Relaxed crystal structures

K3Zn(NO3)Cl4 (Pnma), relaxed in r2SCAN+rVV10:
{"group": "Pnma", "cell": {"a": 9.091, "b": 9.561, "c": 11.847}, "sites": [["K", "4c", 0.0769, 0.25, 0.0383], ["K", "8d", 0.1232, 0.5075, 0.3181], ["Zn", "4c", 0.1765, 0.25, 0.5899], ["N", "4c", 0.3396, 0.25, 0.2712], ["Cl", "4c", 0.1196, 0.25, 0.7771], ["Cl", "4c", 0.4617, 0.25, 0.0065], ["Cl", "8d", 0.1931, 0.5566, 0.0506], ["O", "4c", 0.207, 0.25, 0.2414], ["O", "8d", 0.0962, 0.6362, 0.7879]]}

KZnN (P63/mmc), relaxed in r2SCAN+rVV10:
{"group": "P6_3/mmc", "cell": {"a": 3.44, "c": 9.459}, "sites": [["K", "2a", 0, 0, 0], ["Zn", "2d", "1/3", "2/3", 0.75], ["N", "2c", "1/3", "2/3", 0.25]]}

Zn(ClO4)2 (R-3), relaxed in r2SCAN+rVV10:
{"group": "R-3", "cell": {"a": 4.786, "c": 20.95}, "sites": [["Zn", "3a", 0, 0, 0], ["Cl", "6c", 0, 0, 0.2503], ["O", "6c", 0, 0, 0.1832], ["O", "18f", 0.2925, 0.0132, 0.275]]}

Zn7(ClO4)(NO3)13 (P3), relaxed in r2SCAN+rVV10:
{"group": "P3", "cell": {"a": 12.583, "c": 5.148}, "sites": [["Zn", "1b", "1/3", "2/3", 0], ["Zn", "3d", 0.6149, 0.5188, 0.0221], ["Zn", "3d", 0.0471, 0.8003, -0.0201], ["Cl", "1a", 0, 0, 0.2814], ["O", "1a", 0, 0, 0.5515], ["O", "3d", 0.9131, 0.0354, 0.1853], ["N", "3d", 0.2861, 0.8557, 0.2302], ["N", "3d", 0.7151, 0.1432, 0.2374], ["O", "3d", 0.2077, 0.8888, 0.2283], ["O", "3d", 0.2521, 0.7434, 0.2273], ["O", "3d", 0.3983, 0.9335, 0.2396], ["O", "3d", 0.637, 0.1774, 0.2472], ["O", "3d", 0.68, 0.0309, 0.23], ["O", "3d", 0.8267, 0.221, 0.2404], ["N", "1c", "2/3", "1/3", 0.7916], ["N", "3d", 0.9521, 0.2045, 0.7775], ["N", "3d", 0.3826, 0.4787, 0.7712], ["O", "3d", 0.7456, 0.3005, 0.79], ["O", "3d", 0.0358, 0.18, 0.7846], ["O", "3d", 0.9783, 0.3148, 0.7725], ["O", "3d", 0.842, 0.1204, 0.7654], ["O", "3d", 0.4584, 0.4424, 0.7765], ["O", "3d", 0.4171, 0.5906, 0.7711], ["O", "3d", 0.2695, 0.4015, 0.7615]]}

Zn4(ClO4)(NO3)7 (P3), relaxed in r2SCAN+rVV10:
{"group": "P3", "cell": {"a": 9.438, "c": 6.225}, "sites": [["Zn", "1c", "2/3", "1/3", 0], ["Zn", "3d", 0.1705, 0.3376, -0.0093], ["Cl", "1a", 0, 0, 0.2795], ["O", "1a", 0, 0, 0.5057], ["O", "3d", 0.8496, 0.9897, 0.1995], ["N", "3d", 0.4967, -0.0017, 0.1844], ["O", "3d", 0.3616, 0.9932, 0.1877], ["O", "3d", 0.5007, 0.8677, 0.1811], ["O", "3d", 0.6269, 0.1332, 0.189], ["N", "1b", "1/3", "2/3", 0.7992], ["N", "3d", 0.3345, 0.1674, 0.8162], ["O", "3d", 0.4681, 0.671, 0.7978], ["O", "3d", 0.4692, 0.1714, 0.8111], ["O", "3d", 0.3306, 0.2982, 0.8069], ["O", "3d", 0.2042, 0.0341, 0.8255]]}

Zn8(ClO4)(NO3)15 (R3), relaxed in r2SCAN+rVV10:
{"group": "R3", "cell": {"a": 9.405, "c": 33.586}, "sites": [["Zn", "3a", 0, 0, 0.3333], ["Zn", "9b", 0.8309, 0.6629, 0.9961], ["Cl", "3a", 0, 0, 0.0484], ["O", "3a", 0, 0, 0.0903], ["O", "9b", 0.1489, 0.0064, 0.0335], ["N", "9b", 0.5048, 0.0029, 0.033], ["O", "9b", 0.6406, 0.0079, 0.0332], ["O", "9b", 0.5005, 0.1335, 0.032], ["O", "9b", 0.3744, 0.8675, 0.0347], ["N", "3a", 0, 0, 0.6281], ["N", "9b", 0.6651, 0.8328, 0.9637], ["O", "9b", 0.5326, 0.3313, 0.9611], ["O", "9b", 0.5309, 0.8303, 0.9646], ["O", "9b", 0.6672, 0.7007, 0.9628], ["O", "9b", 0.797, 0.9669, 0.9628], ["Zn", "3a", 0, 0, 0.5122], ["Zn", "9b", 0.8317, 0.6662, 0.1812], ["N", "3a", 0, 0, 0.2171], ["O", "9b", 0.1361, 0.0061, 0.2175], ["N", "9b", 0.4989, -0.0013, 0.2151], ["O", "9b", 0.6334, 0.0021, 0.2158], ["O", "9b", 0.4959, 0.1305, 0.2158], ["O", "9b", 0.3674, 0.8642, 0.2147], ["N", "3a", 0, 0, 0.8124], ["N", "9b", 0.6668, 0.8329, 0.1464], ["O", "9b", 0.5312, 0.3284, 0.1454], ["O", "9b", 0.5315, 0.8285, 0.1443], ["O", "9b", 0.6717, 0.7024, 0.1452], ["O", "9b", 0.7968, 0.9672, 0.1487]]}

Zn5(ClO4)(NO3)9 (P1), relaxed in r2SCAN+rVV10:
{"group": "P1", "cell": {"a": 8.187, "b": 12.522, "c": 5.827, "alpha": 90.44, "beta": 88.98, "gamma": 109.08}, "sites": [["Zn", "1a", 0.271, 0.203, 0], ["Zn", "1a", 0.6564, -0.0011, 0.0018], ["Zn", "1a", 0.0608, 0.791, -0.0004], ["Zn", "1a", 0.46, 0.5964, 0.0158], ["Zn", "1a", 0.8625, 0.3991, 0.0156], ["Cl", "1a", -0.0062, -0.0021, 0.2934], ["O", "1a", -0.0059, 0.0005, 0.5339], ["O", "1a", 0.8692, 0.049, 0.2102], ["O", "1a", 0.9461, 0.8812, 0.213], ["O", "1a", 0.1655, 0.061, 0.2038], ["N", "1a", 0.391, 0.7974, 0.2141], ["N", "1a", 0.7923, 0.5958, 0.2137], ["N", "1a", 0.194, 0.3981, 0.2162], ["N", "1a", 0.5935, 0.1995, 0.2085], ["O", "1a", 0.2789, 0.8456, 0.2112], ["O", "1a", 0.3449, 0.6916, 0.2176], ["O", "1a", 0.5477, 0.8549, 0.2176], ["O", "1a", 0.6833, 0.6463, 0.2177], ["O", "1a", 0.7428, 0.4898, 0.2167], ["O", "1a", 0.9505, 0.6504, 0.2113], ["O", "1a", 0.0841, 0.448, 0.2204], ["O", "1a", 0.1476, 0.2926, 0.2167], ["O", "1a", 0.3523, 0.4542, 0.2157], ["O", "1a", 0.4859, 0.2513, 0.2083], ["O", "1a", 0.5426, 0.0938, 0.2074], ["O", "1a", 0.7516, 0.2539, 0.2144], ["N", "1a", 0.332, -0.0038, 0.8085], ["N", "1a", 0.7256, 0.7929, 0.8191], ["N", "1a", 0.1315, 0.5951, 0.807], ["N", "1a", 0.5339, 0.3998, 0.8058], ["N", "1a", 0.9311, 0.202, 0.8175], ["O", "1a", 0.4443, 0.9473, 0.7996], ["O", "1a", 0.3779, 0.1018, 0.7974], ["O", "1a", 0.1765, 0.9393, 0.822], ["O", "1a", 0.8365, 0.7435, 0.8063], ["O", "1a", 0.7727, 0.8976, 0.8327], ["O", "1a", 0.5678, 0.7366, 0.8119], ["O", "1a", 0.24, 0.5445, 0.8089], ["O", "1a", 0.1813, 0.7011, 0.8012], ["O", "1a", 0.9733, 0.5407, 0.8065], ["O", "1a", 0.643, 0.3495, 0.8046], ["O", "1a", 0.5815, 0.5053, 0.8084], ["O", "1a", 0.3754, 0.3441, 0.8], ["O", "1a", 0.0415, 0.154, 0.831], ["O", "1a", 0.977, 0.308, 0.8098], ["O", "1a", 0.7742, 0.1446, 0.8054]]}

Zn5(ClO4)(NO3)9 (P1), relaxed in r2SCAN+rVV10:
{"group": "P1", "cell": {"a": 8.154, "b": 12.433, "c": 7.796, "alpha": 132.65, "beta": 69.28, "gamma": 109.12}, "sites": [["Zn", "1a", 0.271, 0.203, 0], ["Zn", "1a", 0.663, -0.0154, -0.0408], ["Zn", "1a", 0.0701, 0.7786, -0.04], ["Zn", "1a", 0.4674, 0.6058, 0.0126], ["Zn", "1a", 0.8598, 0.4221, 0.0588], ["Cl", "1a", 0.9509, 0.1013, 0.2729], ["O", "1a", 0.9055, 0.1888, 0.5214], ["O", "1a", 0.8455, 0.126, 0.188], ["O", "1a", 0.9174, 0.9465, 0.1653], ["O", "1a", 0.138, 0.1384, 0.2026], ["N", "1a", 0.3708, 0.8787, 0.1908], ["N", "1a", 0.7722, 0.695, 0.2267], ["N", "1a", 0.1735, 0.4954, 0.2443], ["N", "1a", 0.5583, 0.2833, 0.2286], ["O", "1a", 0.2608, 0.923, 0.1789], ["O", "1a", 0.3216, 0.7798, 0.2092], ["O", "1a", 0.5291, 0.9349, 0.1884], ["O", "1a", 0.6619, 0.7408, 0.2174], ["O", "1a", 0.7209, 0.5986, 0.2514], ["O", "1a", 0.9311, 0.7475, 0.2168], ["O", "1a", 0.0592, 0.5498, 0.2587], ["O", "1a", 0.1293, 0.3911, 0.249], ["O", "1a", 0.333, 0.5486, 0.2307], ["O", "1a", 0.4435, 0.3386, 0.2465], ["O", "1a", 0.5169, 0.1643, 0.193], ["O", "1a", 0.7131, 0.3486, 0.2512], ["N", "1a", 0.3619, 0.9088, 0.7647], ["N", "1a", 0.7584, 0.7065, 0.7714], ["N", "1a", 0.159, 0.5193, 0.8107], ["N", "1a", 0.5582, 0.3326, 0.8302], ["N", "1a", 0.9658, 0.1306, 0.8132], ["O", "1a", 0.4737, 0.8536, 0.7536], ["O", "1a", 0.4102, 0.0181, 0.7723], ["O", "1a", 0.2041, 0.8517, 0.7627], ["O", "1a", 0.8692, 0.6529, 0.7643], ["O", "1a", 0.8081, 0.8077, 0.7583], ["O", "1a", 0.5982, 0.6561, 0.7858], ["O", "1a", 0.2667, 0.4688, 0.8135], ["O", "1a", 0.2147, 0.6122, 0.7771], ["O", "1a", -0.0022, 0.4775, 0.8366], ["O", "1a", 0.6531, 0.2934, 0.8686], ["O", "1a", 0.6153, 0.4325, 0.8143], ["O", "1a", 0.4023, 0.2692, 0.8035], ["O", "1a", 0.0768, 0.069, 0.7882], ["O", "1a", 0.012, 0.2531, 0.8616], ["O", "1a", 0.8105, 0.0681, 0.7859]]}

Zn5(ClO4)(NO3)9 (P1), relaxed in r2SCAN+rVV10:
{"group": "P1", "cell": {"a": 8.171, "b": 12.495, "c": 7.019, "alpha": 52.06, "beta": 91.24, "gamma": 110.1}, "sites": [["Zn", "1a", 0.271, 0.203, 0], ["Zn", "1a", 0.6474, -0.0289, 0.0899], ["Zn", "1a", 0.0485, 0.7531, 0.1195], ["Zn", "1a", 0.4437, 0.5504, 0.1274], ["Zn", "1a", 0.8403, 0.3539, 0.1081], ["Cl", "1a", 0.9537, 0.8735, 0.3744], ["O", "1a", 1.0226, 0.8505, 0.5759], ["O", "1a", 0.7992, 0.9089, 0.3641], ["O", "1a", 0.8995, 0.7443, 0.3875], ["O", "1a", 0.0929, 0.9964, 0.1416], ["N", "1a", 0.3397, 0.6738, 0.3371], ["N", "1a", 0.7282, 0.458, 0.3507], ["N", "1a", 0.1386, 0.2723, 0.2988], ["N", "1a", 0.5257, 0.0831, 0.2911], ["O", "1a", 0.2293, 0.7251, 0.3316], ["O", "1a", 0.2893, 0.5628, 0.3496], ["O", "1a", 0.498, 0.7332, 0.3356], ["O", "1a", 0.6117, 0.4988, 0.3662], ["O", "1a", 0.6841, 0.3581, 0.3342], ["O", "1a", 0.8848, 0.5143, 0.358], ["O", "1a", 0.0226, 0.3091, 0.3272], ["O", "1a", 0.0978, 0.1818, 0.2616], ["O", "1a", 0.2954, 0.3249, 0.3121], ["O", "1a", 0.4214, 0.1407, 0.2716], ["O", "1a", 0.4746, -0.0233, 0.2902], ["O", "1a", 0.6802, 0.1292, 0.316], ["N", "1a", 0.3655, 0.0537, 0.8311], ["N", "1a", 0.7444, 0.8302, 0.9291], ["N", "1a", 0.1544, 0.6326, 0.9154], ["N", "1a", 0.5654, 0.4626, 0.8629], ["N", "1a", 0.9575, 0.2724, 0.8365], ["O", "1a", 0.477, -0.0007, 0.8588], ["O", "1a", 0.4124, 0.1683, 0.8098], ["O", "1a", 0.2127, -0.0052, 0.8189], ["O", "1a", 0.841, 0.7648, 0.9615], ["O", "1a", 0.8048, 0.9442, 0.9091], ["O", "1a", 0.5879, 0.7816, 0.9127], ["O", "1a", 0.2651, 0.5873, 0.901], ["O", "1a", 0.2067, 0.7372, 0.92], ["O", "1a", -0.0056, 0.5764, 0.9194], ["O", "1a", 0.6705, 0.4099, 0.8636], ["O", "1a", 0.612, 0.5591, 0.8863], ["O", "1a", 0.4104, 0.4194, 0.8335], ["O", "1a", 0.077, 0.2461, 0.7886], ["O", "1a", -0.0013, 0.3731, 0.8507], ["O", "1a", 0.7947, 0.2004, 0.8655]]}

Zn5(ClO4)(NO3)9 (P1), relaxed in r2SCAN+rVV10:
{"group": "P1", "cell": {"a": 8.244, "b": 12.662, "c": 5.212, "alpha": 89.32, "beta": 89.82, "gamma": 110.77}, "sites": [["Zn", "1a", 0.271, 0.203, 0], ["Zn", "1a", 0.6734, 0.0051, 0.1025], ["Zn", "1a", 0.0685, 0.7922, 0.0851], ["Zn", "1a", 0.4602, 0.5999, 0.0909], ["Zn", "1a", 0.8521, 0.4017, 0.1132], ["Cl", "1a", 0.015, 0.0121, 0.3428], ["O", "1a", 0.1455, 0.0625, 0.5223], ["O", "1a", 0.8541, 0.0318, 0.3984], ["O", "1a", 0.9736, 0.8902, 0.3334], ["O", "1a", 0.0722, 0.0605, 0.0884], ["N", "1a", 0.3984, 0.796, 0.3188], ["N", "1a", 0.791, 0.5983, 0.3231], ["N", "1a", 0.1904, 0.3924, 0.2831], ["N", "1a", 0.5773, 0.195, 0.3104], ["O", "1a", 0.2894, 0.8443, 0.3182], ["O", "1a", 0.3475, 0.6901, 0.3202], ["O", "1a", 0.5566, 0.8532, 0.3232], ["O", "1a", 0.6847, 0.6481, 0.322], ["O", "1a", 0.7376, 0.4922, 0.3263], ["O", "1a", 0.9506, 0.6534, 0.3267], ["O", "1a", 0.0834, 0.4407, 0.3181], ["O", "1a", 0.1402, 0.2886, 0.247], ["O", "1a", 0.3502, 0.449, 0.2892], ["O", "1a", 0.463, 0.2384, 0.2847], ["O", "1a", 0.5364, 0.09, 0.3146], ["O", "1a", 0.7325, 0.2573, 0.3394], ["N", "1a", 0.3538, 0.9933, 0.8565], ["N", "1a", 0.7362, 0.8009, 0.8786], ["N", "1a", 0.1311, 0.6009, 0.8691], ["N", "1a", 0.5304, 0.4082, 0.8449], ["N", "1a", 0.9235, 0.2248, 0.8345], ["O", "1a", 0.4695, 0.9499, 0.8602], ["O", "1a", 0.3977, 0.0988, 0.8462], ["O", "1a", 0.1991, 0.9306, 0.8555], ["O", "1a", 0.8437, 0.7512, 0.8703], ["O", "1a", 0.7879, 0.9059, 0.8866], ["O", "1a", 0.577, 0.7444, 0.8717], ["O", "1a", 0.2365, 0.5503, 0.8647], ["O", "1a", 0.1865, 0.7071, 0.8615], ["O", "1a", 0.9716, 0.5477, 0.8773], ["O", "1a", 0.6355, 0.3582, 0.8592], ["O", "1a", 0.5798, 0.5132, 0.854], ["O", "1a", 0.3711, 0.3516, 0.8158], ["O", "1a", 0.0413, 0.1951, 0.7576], ["O", "1a", 0.9477, 0.3285, 0.8408], ["O", "1a", 0.777, 0.1546, 0.8973]]}

Zn8(ClO4)(NO3)15 (R3), relaxed in r2SCAN+rVV10:
{"group": "R3", "cell": {"a": 10.567, "c": 25.808}, "sites": [["Zn", "3a", 0, 0, 0], ["Zn", "3a", 0, 0, 0.496], ["Zn", "9b", 0.8336, 0.6538, 0.1646], ["Zn", "9b", 0.831, 0.6664, 0.6632], ["Cl", "3a", 0, 0, 0.1778], ["O", "3a", 0, 0, 0.2326], ["O", "9b", -0.0017, 0.871, 0.1571], ["N", "3a", 0, 0, 0.6575], ["N", "3a", 0, 0, 0.8382], ["N", "3a", 0, 0, 0.3353], ["O", "9b", 0.0057, 0.8847, 0.6574], ["O", "9b", 0.9893, 0.1123, 0.8383], ["O", "9b", 0.9932, 0.1146, 0.3353], ["N", "9b", 0.4094, 0.4586, 0.1095], ["N", "9b", 0.3974, 0.4489, 0.6113], ["N", "9b", 0.6023, 0.5537, 0.8837], ["N", "9b", 0.5926, 0.5461, 0.3854], ["O", "9b", 0.4115, 0.5776, 0.1067], ["O", "9b", 0.4023, 0.5694, 0.61], ["O", "9b", 0.6019, 0.4355, 0.8852], ["O", "9b", 0.59, 0.4269, 0.3877], ["O", "9b", 0.3699, 0.3865, 0.1506], ["O", "9b", 0.3623, 0.3754, 0.652], ["O", "9b", 0.6352, 0.6269, 0.8428], ["O", "9b", 0.6382, 0.6225, 0.3454], ["O", "9b", 0.4473, 0.4121, 0.0716], ["O", "9b", 0.4281, 0.402, 0.5716], ["O", "9b", 0.5687, 0.5992, 0.9231], ["O", "9b", 0.5489, 0.5888, 0.4229]]}
